Relaxed structures from a DFT study of Al(N(CH3)2)2(Me-amd) adsorbed on Al-terminated RuAl(100)

They can include metastable forms and reference structures, such as a clean host or a free molecule. Learned potentials proposed many of the starting structures, and made any amorphous part.

A slab (Al73C8H21N4Ru54), relaxed in rev-vdW-DF2 with the first 72 atoms held:
160
Lattice="12.6974 0 0 0 12.6974 0 0 0 27.5" pbc="T T F"
Al 0 0 6
Al 4.233 0 6
Al 8.465 0 6
Al 2.116 2.116 6
Al 6.349 2.116 6
Al 10.581 2.116 6
Al 0 4.233 6
Al 4.233 4.233 6
Al 8.465 4.233 6
Al 2.116 6.349 6
Al 6.349 6.349 6
Al 10.581 6.349 6
Al 0 8.465 6
Al 4.233 8.465 6
Al 8.465 8.465 6
Al 2.116 10.581 6
Al 6.349 10.581 6
Al 10.581 10.581 6
Ru 2.116 0 7.496
Ru 6.349 0 7.496
Ru 10.581 0 7.496
Ru 0 2.116 7.496
Ru 4.233 2.116 7.496
Ru 8.465 2.116 7.496
Ru 2.116 4.233 7.496
Ru 6.349 4.233 7.496
Ru 10.581 4.233 7.496
Ru 0 6.349 7.496
Ru 4.233 6.349 7.496
Ru 8.465 6.349 7.496
Ru 2.116 8.465 7.496
Ru 6.349 8.465 7.496
Ru 10.581 8.465 7.496
Ru 0 10.581 7.496
Ru 4.233 10.581 7.496
Ru 8.465 10.581 7.496
Al 0 0 8.993
Al 4.233 0 8.993
Al 8.465 0 8.993
Al 2.116 2.116 8.993
Al 6.349 2.116 8.993
Al 10.581 2.116 8.993
Al 0 4.233 8.993
Al 4.233 4.233 8.993
Al 8.465 4.233 8.993
Al 2.116 6.349 8.993
Al 6.349 6.349 8.993
Al 10.581 6.349 8.993
Al 0 8.465 8.993
Al 4.233 8.465 8.993
Al 8.465 8.465 8.993
Al 2.116 10.581 8.993
Al 6.349 10.581 8.993
Al 10.581 10.581 8.993
Ru 2.116 0 10.489
Ru 6.349 0 10.489
Ru 10.581 0 10.489
Ru 0 2.116 10.489
Ru 4.233 2.116 10.489
Ru 8.465 2.116 10.489
Ru 2.116 4.233 10.489
Ru 6.349 4.233 10.489
Ru 10.581 4.233 10.489
Ru 0 6.349 10.489
Ru 4.233 6.349 10.489
Ru 8.465 6.349 10.489
Ru 2.116 8.465 10.489
Ru 6.349 8.465 10.489
Ru 10.581 8.465 10.489
Ru 0 10.581 10.489
Ru 4.233 10.581 10.489
Ru 8.465 10.581 10.489
Al 2.113 2.101 11.943
Al 6.348 2.116 11.944
Al 4.241 4.231 11.941
Al 8.461 4.233 11.941
Al 12.695 4.221 11.934
Al 6.348 6.348 11.943
Al 2.119 6.359 11.936
Al 10.579 6.371 11.949
Al 4.224 8.466 11.944
Al 6.346 10.583 11.939
Al 4.216 0 11.953
Al 8.486 0.002 11.957
Al 10.583 2.095 11.954
Al 8.484 8.465 11.951
Al 12.688 8.508 12.005
Al 2.082 10.586 11.989
Al 10.617 10.585 12.02
Al 12.692 12.657 12.014
Ru 6.337 0.003 13.521
Ru 0 2.098 13.516
Ru 4.241 2.117 13.504
Ru 8.457 2.124 13.497
Ru 2.125 4.229 13.483
Ru 6.349 4.233 13.53
Ru 10.576 4.23 13.502
Ru 0.003 6.341 13.485
Ru 4.238 6.348 13.501
Ru 8.457 6.342 13.498
Ru 2.095 8.479 13.518
Ru 6.341 8.465 13.515
Ru 4.244 10.582 13.505
Ru 8.446 10.584 13.491
Ru 2.079 12.685 13.546
Ru 10.613 8.501 13.59
Ru 10.623 12.674 13.593
Ru 12.654 10.605 14.141
Al 8.459 0.02 14.737
Al 2.14 2.127 14.723
Al 10.561 2.115 14.744
Al 0.007 4.238 14.709
Al 2.131 6.33 14.723
Al 10.571 6.348 14.728
Al 8.458 8.45 14.726
Al 4.218 8.456 14.75
Al 4.209 0.009 14.766
Al 6.351 2.116 14.768
Al 4.225 4.234 14.763
Al 8.47 4.233 14.768
Al 6.348 6.352 14.767
Al 2.235 10.586 14.833
Al 6.358 10.583 14.764
Al 0.052 8.268 14.965
Al 10.332 10.606 15.015
Al 0.05 0.179 15.134
Al 12.383 10.284 16.64
H 12.383 2.599 16.785
N 0.169 8.382 17.02
N 10.441 10.549 17.046
N 0.347 0.648 17.138
H 1.954 7.223 17.2
H 11.027 7.334 17.247
H 9.619 8.592 17.158
H 2.215 8.982 17.175
H 10.753 12.647 17.262
H 1.347 2.551 17.401
C 0.349 2.074 17.485
C 1.536 8.195 17.536
H 12.482 6.377 17.59
H 9.096 12.093 17.623
C 12.027 7.38 17.696
C 9.581 9.549 17.695
H 8.529 9.894 17.687
C 10.171 11.835 17.714
N 0.481 11.223 18.111
C 0.718 12.546 18.138
H 12.665 2.249 18.503
H 1.552 8.189 18.64
H 9.873 9.374 18.748
H 11.913 7.59 18.778
H 10.414 11.782 18.794
H 2.024 1.293 19.071
C 1.421 0.422 19.35
H 12.692 9.574 19.304
C 0.552 10.514 19.391
H 1.583 10.263 19.697
H 2.084 12.373 19.801
H 0.709 0.747 20.126
H 0.084 11.093 20.204

A slab (Al73C8H21N4Ru54), relaxed in rev-vdW-DF2 with the first 72 atoms held:
160
Lattice="12.6974 0 0 0 12.6974 0 0 0 27.5" pbc="T T F"
Al 0 0 6
Al 4.233 0 6
Al 8.465 0 6
Al 2.116 2.116 6
Al 6.349 2.116 6
Al 10.581 2.116 6
Al 0 4.233 6
Al 4.233 4.233 6
Al 8.465 4.233 6
Al 2.116 6.349 6
Al 6.349 6.349 6
Al 10.581 6.349 6
Al 0 8.465 6
Al 4.233 8.465 6
Al 8.465 8.465 6
Al 2.116 10.581 6
Al 6.349 10.581 6
Al 10.581 10.581 6
Ru 2.116 0 7.496
Ru 6.349 0 7.496
Ru 10.581 0 7.496
Ru 0 2.116 7.496
Ru 4.233 2.116 7.496
Ru 8.465 2.116 7.496
Ru 2.116 4.233 7.496
Ru 6.349 4.233 7.496
Ru 10.581 4.233 7.496
Ru 0 6.349 7.496
Ru 4.233 6.349 7.496
Ru 8.465 6.349 7.496
Ru 2.116 8.465 7.496
Ru 6.349 8.465 7.496
Ru 10.581 8.465 7.496
Ru 0 10.581 7.496
Ru 4.233 10.581 7.496
Ru 8.465 10.581 7.496
Al 0 0 8.993
Al 4.233 0 8.993
Al 8.465 0 8.993
Al 2.116 2.116 8.993
Al 6.349 2.116 8.993
Al 10.581 2.116 8.993
Al 0 4.233 8.993
Al 4.233 4.233 8.993
Al 8.465 4.233 8.993
Al 2.116 6.349 8.993
Al 6.349 6.349 8.993
Al 10.581 6.349 8.993
Al 0 8.465 8.993
Al 4.233 8.465 8.993
Al 8.465 8.465 8.993
Al 2.116 10.581 8.993
Al 6.349 10.581 8.993
Al 10.581 10.581 8.993
Ru 2.116 0 10.489
Ru 6.349 0 10.489
Ru 10.581 0 10.489
Ru 0 2.116 10.489
Ru 4.233 2.116 10.489
Ru 8.465 2.116 10.489
Ru 2.116 4.233 10.489
Ru 6.349 4.233 10.489
Ru 10.581 4.233 10.489
Ru 0 6.349 10.489
Ru 4.233 6.349 10.489
Ru 8.465 6.349 10.489
Ru 2.116 8.465 10.489
Ru 6.349 8.465 10.489
Ru 10.581 8.465 10.489
Ru 0 10.581 10.489
Ru 4.233 10.581 10.489
Ru 8.465 10.581 10.489
Al 6.348 2.115 11.945
Al 4.228 4.232 11.945
Al 8.473 4.216 11.949
Al 10.59 6.308 11.944
Al 6.336 6.351 11.944
Al 8.434 8.47 11.941
Al 6.36 10.574 11.948
Al 4.212 0.002 11.952
Al 2.11 2.1 11.959
Al 10.582 2.119 11.975
Al 12.685 4.237 11.966
Al 2.1 6.358 11.963
Al 0.063 8.494 11.977
Al 4.231 8.46 11.957
Al 2.09 10.587 12.005
Al 10.615 10.636 11.981
Al 0.002 12.675 12.009
Al 8.478 12.695 11.957
Ru 10.615 8.48 13.305
Ru 4.234 2.124 13.513
Ru 8.454 2.118 13.521
Ru 12.689 2.124 13.533
Ru 2.107 4.234 13.515
Ru 6.344 4.228 13.516
Ru 4.229 6.336 13.512
Ru 8.471 6.347 13.453
Ru 2.101 8.472 13.549
Ru 6.384 8.455 13.543
Ru 8.482 10.547 13.533
Ru 4.261 10.578 13.497
Ru 6.354 12.694 13.505
Ru 10.57 4.29 13.587
Ru 12.646 6.366 13.577
Ru 2.09 12.684 13.585
Ru 10.588 12.664 13.554
Ru 0.01 10.594 13.859
Al 4.239 0.005 14.734
Al 10.56 2.13 14.744
Al 6.369 6.343 14.747
Al 4.256 8.45 14.728
Al 8.47 12.677 14.75
Al 2.12 2.117 14.763
Al 6.347 2.11 14.77
Al 4.225 4.234 14.772
Al 12.695 4.239 14.789
Al 8.45 4.258 14.768
Al 2.102 6.355 14.753
Al 8.561 8.411 14.838
Al 6.368 10.574 14.767
Al 10.491 6.546 14.899
Al 12.62 8.393 14.922
Al 2.292 10.55 14.915
Al 12.636 0.122 14.974
Al 10.485 10.408 14.951
N 9.734 7.896 16.396
Al 0.193 10.605 16.495
C 10.547 9.154 16.76
N 12.032 8.855 16.875
H 2.087 8.308 16.969
N 2.13 10.431 16.96
H 10.312 12.12 16.988
N 12.42 12.498 17.023
H 8.504 6.337 17.075
H 2.909 12.406 17.145
H 10.764 1.11 17.305
H 1.553 0.848 17.375
H 3.645 9.015 17.421
C 11.046 0.055 17.501
C 9.024 7.212 17.503
C 2.545 9.135 17.52
H 4.018 11.112 17.625
H 11.689 6.951 17.732
C 2.96 11.436 17.651
C 0.569 0.709 17.83
H 0.092 1.704 17.868
H 0.653 7.506 17.885
C 12.309 7.842 17.915
H 9.03 10.183 17.946
H 8.254 7.845 17.978
C 10.028 9.731 18.076
H 9.694 6.842 18.297
H 10.703 10.515 18.439
H 2.297 9.058 18.595
H 10.97 12.585 18.591
H 2.668 11.562 18.709
H 0.694 0.349 18.867
H 12.097 8.215 18.933
H 9.948 8.993 18.892

A slab (Al73C8H21N4Ru54), relaxed in rev-vdW-DF2 with the first 72 atoms held:
160
Lattice="12.6974 0 0 0 12.6974 0 0 0 27.5" pbc="T T F"
Al 0 0 6
Al 4.233 0 6
Al 8.465 0 6
Al 2.116 2.116 6
Al 6.349 2.116 6
Al 10.581 2.116 6
Al 0 4.233 6
Al 4.233 4.233 6
Al 8.465 4.233 6
Al 2.116 6.349 6
Al 6.349 6.349 6
Al 10.581 6.349 6
Al 0 8.465 6
Al 4.233 8.465 6
Al 8.465 8.465 6
Al 2.116 10.581 6
Al 6.349 10.581 6
Al 10.581 10.581 6
Ru 2.116 0 7.496
Ru 6.349 0 7.496
Ru 10.581 0 7.496
Ru 0 2.116 7.496
Ru 4.233 2.116 7.496
Ru 8.465 2.116 7.496
Ru 2.116 4.233 7.496
Ru 6.349 4.233 7.496
Ru 10.581 4.233 7.496
Ru 0 6.349 7.496
Ru 4.233 6.349 7.496
Ru 8.465 6.349 7.496
Ru 2.116 8.465 7.496
Ru 6.349 8.465 7.496
Ru 10.581 8.465 7.496
Ru 0 10.581 7.496
Ru 4.233 10.581 7.496
Ru 8.465 10.581 7.496
Al 0 0 8.993
Al 4.233 0 8.993
Al 8.465 0 8.993
Al 2.116 2.116 8.993
Al 6.349 2.116 8.993
Al 10.581 2.116 8.993
Al 0 4.233 8.993
Al 4.233 4.233 8.993
Al 8.465 4.233 8.993
Al 2.116 6.349 8.993
Al 6.349 6.349 8.993
Al 10.581 6.349 8.993
Al 0 8.465 8.993
Al 4.233 8.465 8.993
Al 8.465 8.465 8.993
Al 2.116 10.581 8.993
Al 6.349 10.581 8.993
Al 10.581 10.581 8.993
Ru 2.116 0 10.489
Ru 6.349 0 10.489
Ru 10.581 0 10.489
Ru 0 2.116 10.489
Ru 4.233 2.116 10.489
Ru 8.465 2.116 10.489
Ru 2.116 4.233 10.489
Ru 6.349 4.233 10.489
Ru 10.581 4.233 10.489
Ru 0 6.349 10.489
Ru 4.233 6.349 10.489
Ru 8.465 6.349 10.489
Ru 2.116 8.465 10.489
Ru 6.349 8.465 10.489
Ru 10.581 8.465 10.489
Ru 0 10.581 10.489
Ru 4.233 10.581 10.489
Ru 8.465 10.581 10.489
Al 2.115 2.109 11.95
Al 6.348 2.111 11.944
Al 0.006 4.22 11.94
Al 4.231 4.235 11.945
Al 8.461 4.238 11.949
Al 2.12 6.348 11.942
Al 10.573 6.333 11.927
Al 0.009 8.485 11.943
Al 4.226 0.001 11.954
Al 10.581 2.084 11.965
Al 6.353 6.354 11.951
Al 4.246 8.466 11.952
Al 8.45 8.48 11.967
Al 2.104 10.588 11.958
Al 6.358 10.579 11.958
Al 10.584 10.61 11.995
Al 8.499 12.693 12.001
Al 12.666 12.692 12.002
Ru 10.567 8.414 13.45
Ru 6.349 0.006 13.528
Ru 0.002 2.097 13.512
Ru 4.229 2.122 13.511
Ru 8.459 2.103 13.511
Ru 2.119 4.234 13.511
Ru 6.346 4.231 13.497
Ru 10.582 4.248 13.485
Ru 0.004 6.331 13.499
Ru 4.229 6.35 13.52
Ru 2.132 8.461 13.507
Ru 6.371 8.464 13.543
Ru 4.231 10.585 13.514
Ru 8.472 10.602 13.548
Ru 2.105 0.004 13.551
Ru 8.464 6.373 13.554
Ru 12.69 10.616 13.575
Ru 10.581 12.641 13.955
Al 10.576 2.204 14.729
Al 8.46 4.234 14.745
Al 6.339 6.335 14.749
Al 0.003 8.446 14.684
Al 4.232 0.006 14.767
Al 2.121 2.136 14.77
Al 6.338 2.134 14.76
Al 0.003 4.216 14.75
Al 4.235 4.233 14.769
Al 2.114 6.349 14.764
Al 10.588 6.349 14.763
Al 4.249 8.47 14.769
Al 2.118 10.569 14.769
Al 6.353 10.577 14.756
Al 8.488 8.505 14.915
Al 10.566 10.318 14.85
Al 0.113 0.083 15.02
Al 8.333 0.054 14.975
Al 10.541 12.283 16.477
H 12.604 10.008 16.847
N 8.633 8.764 16.936
N 10.507 10.237 16.922
H 11.437 2.208 17.05
N 8.747 0.17 17.061
N 12.305 0.246 17.117
H 9.307 2.232 17.078
H 7.082 7.363 17.077
H 11.74 8.565 17.417
H 7.706 11.043 17.376
C 11.77 9.669 17.476
H 0.997 11.374 17.548
C 8.682 1.524 17.641
C 12.166 1.623 17.633
H 7.647 1.914 17.596
H 0.43 2.166 17.564
C 9.473 9.531 17.59
C 7.647 8.03 17.741
H 6.777 12.511 17.742
C 7.78 12.048 17.812
H 1.506 0.292 18.045
C 0.634 12.314 17.975
H 6.924 8.715 18.216
H 8.129 7.421 18.521
H 11.961 9.963 18.519
H 9.007 1.521 18.699
H 11.836 1.621 18.689
H 8.044 11.973 18.883
H 0.266 12.128 19.002
C 9.466 9.595 19.098
H 9.904 8.683 19.539
H 8.444 9.678 19.491
H 10.045 10.457 19.451

A slab (Al73C8H21N4Ru54), relaxed in rev-vdW-DF2 with the first 72 atoms held:
160
Lattice="12.6974 0 0 0 12.6974 0 0 0 27.5" pbc="T T F"
Al 0 0 6
Al 4.233 0 6
Al 8.465 0 6
Al 2.116 2.116 6
Al 6.349 2.116 6
Al 10.581 2.116 6
Al 0 4.233 6
Al 4.233 4.233 6
Al 8.465 4.233 6
Al 2.116 6.349 6
Al 6.349 6.349 6
Al 10.581 6.349 6
Al 0 8.465 6
Al 4.233 8.465 6
Al 8.465 8.465 6
Al 2.116 10.581 6
Al 6.349 10.581 6
Al 10.581 10.581 6
Ru 2.116 0 7.496
Ru 6.349 0 7.496
Ru 10.581 0 7.496
Ru 0 2.116 7.496
Ru 4.233 2.116 7.496
Ru 8.465 2.116 7.496
Ru 2.116 4.233 7.496
Ru 6.349 4.233 7.496
Ru 10.581 4.233 7.496
Ru 0 6.349 7.496
Ru 4.233 6.349 7.496
Ru 8.465 6.349 7.496
Ru 2.116 8.465 7.496
Ru 6.349 8.465 7.496
Ru 10.581 8.465 7.496
Ru 0 10.581 7.496
Ru 4.233 10.581 7.496
Ru 8.465 10.581 7.496
Al 0 0 8.993
Al 4.233 0 8.993
Al 8.465 0 8.993
Al 2.116 2.116 8.993
Al 6.349 2.116 8.993
Al 10.581 2.116 8.993
Al 0 4.233 8.993
Al 4.233 4.233 8.993
Al 8.465 4.233 8.993
Al 2.116 6.349 8.993
Al 6.349 6.349 8.993
Al 10.581 6.349 8.993
Al 0 8.465 8.993
Al 4.233 8.465 8.993
Al 8.465 8.465 8.993
Al 2.116 10.581 8.993
Al 6.349 10.581 8.993
Al 10.581 10.581 8.993
Ru 2.116 0 10.489
Ru 6.349 0 10.489
Ru 10.581 0 10.489
Ru 0 2.116 10.489
Ru 4.233 2.116 10.489
Ru 8.465 2.116 10.489
Ru 2.116 4.233 10.489
Ru 6.349 4.233 10.489
Ru 10.581 4.233 10.489
Ru 0 6.349 10.489
Ru 4.233 6.349 10.489
Ru 8.465 6.349 10.489
Ru 2.116 8.465 10.489
Ru 6.349 8.465 10.489
Ru 10.581 8.465 10.489
Ru 0 10.581 10.489
Ru 4.233 10.581 10.489
Ru 8.465 10.581 10.489
Al 0.002 0 11.945
Al 2.121 2.117 11.946
Al 12.695 4.237 11.947
Al 10.578 6.349 11.95
Al 12.695 8.46 11.947
Al 2.122 10.58 11.946
Al 4.24 0 11.97
Al 8.49 0 11.968
Al 6.353 2.129 11.972
Al 10.562 2.119 11.954
Al 4.245 4.238 11.96
Al 8.452 4.223 11.97
Al 2.116 6.349 11.951
Al 6.347 6.349 11.983
Al 4.245 8.459 11.961
Al 8.452 8.474 11.97
Al 6.352 10.569 11.972
Al 10.562 10.578 11.954
Ru 2.12 0 13.506
Ru 6.395 0 13.459
Ru 10.588 0 13.51
Ru 0.006 2.123 13.508
Ru 4.25 2.11 13.506
Ru 2.112 4.238 13.512
Ru 10.577 4.241 13.517
Ru 4.229 6.349 13.536
Ru 8.461 6.349 13.532
Ru 12.693 6.349 13.535
Ru 2.113 8.46 13.513
Ru 10.578 8.456 13.517
Ru 0.006 10.575 13.507
Ru 4.25 10.588 13.507
Ru 8.423 2.09 13.586
Ru 6.346 4.185 13.599
Ru 6.346 8.513 13.599
Ru 8.423 10.607 13.585
Al 2.139 2.11 14.746
Al 10.582 2.12 14.72
Al 2.139 10.588 14.746
Al 10.582 10.577 14.72
Al 0.006 0 14.751
Al 4.215 4.211 14.773
Al 8.469 4.218 14.789
Al 12.695 4.228 14.77
Al 2.115 6.349 14.779
Al 6.345 6.349 14.774
Al 10.576 6.349 14.784
Al 4.216 8.487 14.774
Al 8.47 8.479 14.788
Al 12.695 8.47 14.77
Al 4.238 0 14.85
Al 8.536 -0.001 14.952
Al 6.29 1.951 14.995
Al 6.291 10.748 14.997
C 4.869 0.002 16.776
N 5.854 1.237 16.926
N 5.856 11.466 16.93
N 8.779 12.694 17.01
H 10.529 1.216 17.166
H 8.976 2.107 17.232
H 8.941 10.58 17.23
H 10.509 11.444 17.166
H 4.407 2.782 17.253
H 4.416 9.916 17.26
C 9.486 1.182 17.544
C 9.465 11.496 17.543
H 3.145 0.879 17.729
C 5.315 2.36 17.725
C 5.322 10.345 17.731
H 3.148 11.82 17.732
Al 7.024 0.006 17.771
H 6.069 3.163 17.753
H 6.079 9.544 17.764
C 3.798 0.002 17.856
H 9.535 1.148 18.647
H 9.515 11.528 18.647
H 5.064 2.082 18.76
H 5.068 10.625 18.765
H 4.18 0.004 18.895
N 7.104 0.015 19.584
H 7.215 2.122 19.762
H 7.201 10.608 19.793
C 7.237 1.216 20.386
C 7.227 11.523 20.403
H 8.192 1.231 20.954
H 8.182 11.509 20.973
H 6.422 1.311 21.136
H 6.411 11.443 21.153
